Relaxed structures: Fm-3m HfO2(111) on Immm CsS(011)

8 cells of HfO2(111) on 3 of CsS(011), with [1-21] along [11-1]; the film is strained by +2.2% and −1.3% in the plane and −0.3% along its normal. The learned potential PET-MAD placed the film on the substrate, for up to three pairs of terminations. DFT then relaxed up to 6 Å on each side of the interface, with the rest of the substrate held and the rest of the film rigid, and the same atoms of each slab alone.

The interface (24 Cs, 56 Hf, 112 O and 24 S atoms), relaxed in r2SCAN+rVV10:
216
Lattice="2.5659 5.7597 0 -12.8294 5.7597 0 0 0 56" pbc="T T F"
Cs -5.136 2.55 7.277
Cs -0.004 2.55 7.277
Cs -7.702 8.31 7.277
S -10.271 6.061 7.779
S -5.139 6.061 7.779
S -0.007 6.061 7.779
S -2.573 1.634 9.426
S -10.27 7.394 9.426
S -5.139 7.394 9.426
Cs -7.705 5.11 9.928
Cs -2.573 5.11 9.928
Cs -10.271 10.87 9.928
Cs -2.566 1.47 12.923
Cs -10.264 7.229 12.923
Cs -5.132 7.229 12.923
S -7.698 4.945 13.443
S -2.566 4.945 13.443
S -10.264 10.705 13.443
S 0 0.525 15.067
S -7.698 6.285 15.067
S -2.566 6.285 15.067
Cs -5.132 4.001 15.587
Cs 0 4.001 15.587
Cs -7.698 9.761 15.587
Cs 0 0.376 18.578
Cs -7.698 6.135 18.578
Cs -2.566 6.135 18.578
S -5.132 3.851 19.098
S 0 3.851 19.098
S -7.698 9.611 19.098
S -10.264 5.191 20.722
S -5.132 5.191 20.722
S 0 5.191 20.722
Cs -2.566 2.907 21.241
Cs -10.264 8.667 21.241
Cs -5.132 8.667 21.241
Cs -10.183 4.938 24.283
Cs -5.054 4.904 24.306
Cs 0.059 4.905 24.337
S -5.052 8.411 24.722
S -2.489 2.638 24.822
S -10.178 8.43 24.77
S -7.619 3.861 26.458
S -10.148 9.695 26.469
S -2.53 3.817 26.584
Cs 0.102 1.647 26.844
Cs -2.543 7.334 26.781
Cs -7.606 7.413 26.841
O -2.569 1.193 29.737
O 0.259 3.19 29.664
O -12.162 5.549 29.739
O -6.073 6.304 29.687
O -9.285 7.684 29.741
O -3.237 8.265 29.724
O -2.845 4.874 29.761
O -6.463 9.763 29.759
Hf -1.672 3.191 30.456
Hf -1.994 6.761 30.531
Hf -11.295 7.508 30.524
Hf -5.213 8.203 30.464
Hf -8.423 9.657 30.496
Hf -4.862 4.669 30.553
Hf 1.241 5.404 30.563
Hf -8.083 6.075 30.582
O -3.752 2.939 31.215
O -6.899 4.369 31.187
O -0.77 5.003 31.237
O -10.115 5.777 31.248
O -10.524 9.397 31.224
O -0.54 1.431 31.284
O -4.091 6.455 31.302
O -7.281 7.885 31.29
O -1.687 3.179 32.638
O -1.967 6.774 32.623
O -5.186 8.269 32.617
O -8.431 9.668 32.621
O -4.903 4.594 32.689
O 1.225 5.346 32.696
O -8.083 6.014 32.69
O -11.29 7.502 32.652
Hf -0.508 1.5 33.406
Hf -3.696 2.934 33.37
Hf -6.915 4.349 33.373
Hf -0.817 5.077 33.382
Hf -10.129 5.809 33.386
Hf -4.03 6.545 33.409
Hf -7.226 7.986 33.398
Hf -10.442 9.412 33.385
O -2.536 1.259 34.118
O -5.74 2.662 34.118
O 0.349 3.408 34.111
O -8.97 4.114 34.12
O -2.848 4.867 34.103
O -12.142 5.575 34.12
O -6.042 6.329 34.103
O -9.258 7.739 34.103
O -0.475 1.537 35.58
O -3.682 2.977 35.58
O -6.889 4.417 35.58
O -0.795 5.137 35.58
O -10.097 5.857 35.58
O -4.003 6.577 35.58
O -7.21 8.017 35.58
O -10.417 9.457 35.58
Hf -2.51 1.29 36.303
Hf -5.718 2.73 36.303
Hf 0.376 3.449 36.303
Hf -8.925 4.17 36.303
Hf -2.831 4.889 36.303
Hf -12.133 5.609 36.303
Hf -6.038 6.329 36.303
Hf -9.246 7.769 36.303
O -1.66 3.201 37.025
O -4.868 4.641 37.025
O 1.226 5.361 37.025
O -8.075 6.081 37.025
O -1.981 6.801 37.025
O -11.283 7.521 37.025
O -5.189 8.241 37.025
O -8.396 9.681 37.025
O -2.506 1.297 38.479
O -5.713 2.737 38.479
O 0.38 3.457 38.479
O -8.921 4.177 38.479
O -2.827 4.897 38.479
O -12.128 5.617 38.479
O -6.034 6.337 38.479
O -9.242 7.777 38.479
Hf -1.655 3.209 39.202
Hf -4.862 4.649 39.202
Hf 1.232 5.369 39.202
Hf -8.07 6.089 39.202
Hf -1.976 6.809 39.202
Hf -11.277 7.529 39.202
Hf -5.183 8.249 39.202
Hf -8.391 9.689 39.202
O -0.484 1.521 39.924
O -3.692 2.961 39.924
O -6.899 4.401 39.924
O -0.805 5.121 39.924
O -10.106 5.841 39.924
O -4.013 6.561 39.924
O -7.22 8.001 39.924
O -10.427 9.441 39.924
O -1.651 3.217 41.378
O -4.858 4.657 41.378
O 1.236 5.377 41.378
O -8.066 6.097 41.378
O -1.972 6.817 41.378
O -11.273 7.537 41.378
O -5.179 8.257 41.378
O -8.386 9.697 41.378
Hf -0.479 1.53 42.101
Hf -3.686 2.97 42.101
Hf -6.894 4.41 42.101
Hf -0.8 5.129 42.101
Hf -10.101 5.849 42.101
Hf -4.007 6.569 42.101
Hf -7.214 8.009 42.101
Hf -10.422 9.449 42.101
O -2.516 1.281 42.824
O -5.723 2.721 42.824
O 0.371 3.441 42.824
O -8.93 4.161 42.824
O -2.837 4.881 42.824
O -12.138 5.601 42.824
O -6.044 6.321 42.824
O -9.251 7.761 42.824
O -0.461 1.563 44.288
O -3.668 3.003 44.288
O -6.875 4.443 44.288
O -0.781 5.163 44.288
O -10.082 5.883 44.288
O -3.989 6.603 44.288
O -7.196 8.043 44.288
O -10.403 9.483 44.288
Hf -2.489 1.327 45.01
Hf -5.696 2.767 45.01
Hf 0.398 3.486 45.01
Hf -8.904 4.207 45.01
Hf -2.81 4.926 45.01
Hf -12.111 5.646 45.01
Hf -6.017 6.366 45.01
Hf -9.225 7.806 45.01
O -1.64 3.239 45.746
O -4.847 4.678 45.746
O 1.247 5.398 45.746
O -8.055 6.118 45.746
O -1.961 6.838 45.746
O -11.262 7.558 45.746
O -5.168 8.278 45.746
O -8.375 9.718 45.746
O -2.467 1.372 47.149
O -5.674 2.812 47.149
O 0.42 3.532 47.149
O -8.881 4.252 47.149
O -2.788 4.972 47.149
O -12.089 5.692 47.149
O -5.995 6.412 47.149
O -9.202 7.852 47.149
Hf -1.651 3.215 47.873
Hf -4.858 4.655 47.873
Hf 1.236 5.375 47.873
Hf -8.066 6.095 47.873
Hf -1.972 6.814 47.873
Hf -11.273 7.534 47.873
Hf -5.179 8.255 47.873
Hf -8.386 9.694 47.873
O -0.421 1.645 48.675
O -3.628 3.085 48.675
O -6.835 4.525 48.675
O -0.741 5.245 48.675
O -10.043 5.965 48.675
O -3.949 6.685 48.675
O -7.156 8.125 48.675
O -10.363 9.565 48.675

The strained slab of Fm-3m HfO2(111) alone (56 Hf and 112 O atoms), relaxed in r2SCAN+rVV10:
168
Lattice="2.5659 5.7597 0 -12.8294 5.7597 0 0 0 33.6" pbc="T T F"
O 0.381 3.454 7.311
O -2.827 4.895 7.311
O -6.035 6.335 7.311
O -9.242 7.774 7.311
O -0.029 6.848 7.387
O -3.236 8.288 7.387
O -6.444 9.727 7.386
O -9.651 11.167 7.386
Hf 1.201 5.289 8.099
Hf -2.007 6.729 8.099
Hf -5.214 8.17 8.099
Hf -8.421 9.61 8.099
Hf -1.644 3.211 8.184
Hf -4.851 4.652 8.184
Hf -8.059 6.092 8.184
Hf -11.266 7.532 8.184
O -0.468 1.542 8.803
O -3.675 2.982 8.803
O -6.883 4.422 8.803
O -10.09 5.861 8.803
O -0.868 4.97 8.948
O -4.075 6.41 8.948
O -7.282 7.85 8.948
O -10.49 9.29 8.948
O 1.255 5.404 10.218
O -1.952 6.844 10.218
O -5.159 8.283 10.218
O -8.367 9.723 10.219
O -1.694 3.099 10.328
O -4.902 4.539 10.328
O -8.109 5.979 10.328
O -11.316 7.419 10.328
Hf -0.495 1.474 10.99
Hf -3.703 2.914 10.989
Hf -6.91 4.354 10.989
Hf -0.796 5.117 11.038
Hf -10.117 5.794 10.989
Hf -4.003 6.557 11.039
Hf -7.21 7.997 11.039
Hf -10.418 9.436 11.038
O 0.388 3.457 11.707
O -2.819 4.897 11.707
O -6.027 6.337 11.707
O -9.234 7.776 11.707
O -2.541 1.202 11.771
O -5.748 2.643 11.771
O -8.956 4.083 11.771
O -12.163 5.522 11.771
O -0.466 1.528 13.209
O -3.674 2.968 13.209
O -6.881 4.408 13.209
O -0.787 5.128 13.209
O -10.088 5.848 13.209
O -3.994 6.568 13.209
O -7.202 8.008 13.209
O -10.409 9.448 13.209
Hf -2.502 1.281 13.932
Hf -5.709 2.72 13.932
Hf 0.384 3.44 13.932
Hf -8.917 4.16 13.932
Hf -2.823 4.88 13.932
Hf -12.124 5.6 13.932
Hf -6.03 6.32 13.932
Hf -9.238 7.76 13.932
O -1.652 3.192 14.654
O -4.86 4.632 14.654
O 1.234 5.352 14.654
O -8.067 6.072 14.654
O -1.973 6.792 14.654
O -11.274 7.512 14.654
O -5.18 8.232 14.654
O -8.388 9.672 14.654
O -2.498 1.288 16.108
O -5.705 2.728 16.108
O 0.389 3.448 16.108
O -8.912 4.168 16.108
O -2.818 4.888 16.108
O -12.12 5.608 16.108
O -6.026 6.328 16.108
O -9.233 7.768 16.108
Hf -1.647 3.2 16.831
Hf -4.854 4.64 16.831
Hf 1.24 5.36 16.831
Hf -8.061 6.08 16.831
Hf -1.968 6.8 16.831
Hf -11.269 7.52 16.831
Hf -5.175 8.24 16.831
Hf -8.382 9.68 16.831
O -0.476 1.512 17.553
O -3.684 2.952 17.553
O -6.891 4.392 17.553
O -0.797 5.112 17.553
O -10.098 5.832 17.553
O -4.004 6.552 17.553
O -7.212 7.992 17.553
O -10.419 9.432 17.553
O -1.642 3.208 19.008
O -4.85 4.648 19.008
O 1.244 5.368 19.008
O -8.057 6.088 19.008
O -1.963 6.808 19.008
O -11.264 7.528 19.008
O -5.171 8.248 19.008
O -8.378 9.688 19.008
Hf -0.471 1.52 19.73
Hf -3.678 2.96 19.73
Hf -6.885 4.4 19.73
Hf -0.791 5.12 19.73
Hf -10.093 5.84 19.73
Hf -3.999 6.56 19.73
Hf -7.206 8 19.73
Hf -10.414 9.44 19.73
O -2.507 1.272 20.453
O -5.715 2.712 20.453
O 0.379 3.432 20.453
O -8.922 4.152 20.453
O -2.828 4.872 20.453
O -12.13 5.592 20.453
O -6.036 6.312 20.453
O -9.243 7.752 20.453
O -0.452 1.554 21.917
O -3.659 2.994 21.917
O -6.867 4.434 21.917
O -0.773 5.154 21.917
O -10.074 5.874 21.917
O -3.98 6.594 21.917
O -7.188 8.034 21.917
O -10.395 9.473 21.917
Hf -2.481 1.317 22.639
Hf -5.688 2.757 22.639
Hf 0.406 3.477 22.639
Hf -8.896 4.197 22.639
Hf -2.802 4.917 22.639
Hf -12.103 5.637 22.639
Hf -6.009 6.357 22.639
Hf -9.216 7.797 22.639
O -1.632 3.229 23.375
O -4.839 4.669 23.375
O 1.255 5.389 23.375
O -8.046 6.109 23.375
O -1.952 6.829 23.375
O -11.254 7.549 23.375
O -5.16 8.269 23.375
O -8.367 9.709 23.375
O -2.458 1.363 24.778
O -5.666 2.803 24.778
O 0.428 3.523 24.778
O -8.873 4.243 24.778
O -2.779 4.963 24.778
O -12.08 5.683 24.778
O -5.987 6.403 24.778
O -9.194 7.843 24.778
Hf -1.642 3.206 25.503
Hf -4.85 4.646 25.503
Hf 1.244 5.365 25.503
Hf -8.057 6.085 25.503
Hf -1.963 6.805 25.503
Hf -11.265 7.525 25.503
Hf -5.171 8.245 25.503
Hf -8.378 9.685 25.503
O -0.412 1.636 26.304
O -3.62 3.076 26.304
O -6.827 4.516 26.304
O -0.733 5.236 26.304
O -10.034 5.956 26.304
O -3.94 6.676 26.304
O -7.148 8.116 26.304
O -10.355 9.556 26.304
